Relaxed structures from a DFT study of the gas-phase reaction CoCp(CO) + Si(NH2)4 → CoH(NHSi(NH2)3)Cp(CO); second reactant: a molecular model of an amino group, surface modeled: silicon nitride

They can include metastable forms and fragments. Learned potentials proposed many of the starting structures.

A free molecule (6 C, 1 Co, 13 H, 4 N, 1 O and 1 Si atoms, singlet), relaxed in ωB97X-D3(BJ):
26
pbc="F F F"
Co -0.243 0.164 1.399
C -0.647 -1.726 0.549
H -0.078 -2.14 -0.281
C -0.332 -1.864 1.925
H 0.513 -2.42 2.332
C -1.264 -1.096 2.686
H -1.279 -0.991 3.769
C -2.187 -0.501 1.765
H -3.018 0.153 2.023
C -1.796 -0.879 0.457
H -2.241 -0.524 -0.471
C 1.389 0.587 1.882
O 2.445 0.918 2.15
H -0.575 1.383 2.102
N 0.176 1.286 -0.085
H -0.326 2.161 -0.07
Si 0.687 0.735 -1.604
N 1.958 -0.405 -1.291
H 2.381 -0.854 -2.091
H 2.674 -0.138 -0.63
N 0.978 2.17 -2.523
H 1.456 2.946 -2.092
H 1.204 2.097 -3.502
N -0.317 -0.174 -2.682
H -0.476 -1.16 -2.555
H -1.082 0.272 -3.163

The reactants' complex (6 C, 1 Co, 13 H, 4 N, 1 O and 1 Si atoms, triplet), relaxed in ωB97X-D3(BJ):
26
pbc="F F F"
Co -0.229 0.283 1.181
C 0.09 -0.545 3.227
H 0.283 0.08 4.099
C -1.183 -1.001 2.791
H -2.141 -0.752 3.248
C -0.994 -1.807 1.633
H -1.778 -2.325 1.079
C 0.408 -1.888 1.382
H 0.878 -2.447 0.571
C 1.077 -1.108 2.359
H 2.156 -0.975 2.448
C -1.638 1.405 0.992
O -2.621 1.999 0.983
N -0.454 2.173 -2.064
H -1.028 2.481 -1.296
H -0.851 2.459 -2.946
Si 0.389 0.682 -1.992
N 1.183 0.763 -0.416
H 1.904 0.063 -0.284
H 1.585 1.676 -0.235
N -0.349 -0.859 -1.961
H -0.811 -1.216 -2.782
H -0.789 -1.175 -1.109
N 1.344 0.678 -3.408
H 1.795 -0.16 -3.736
H 1.772 1.516 -3.765
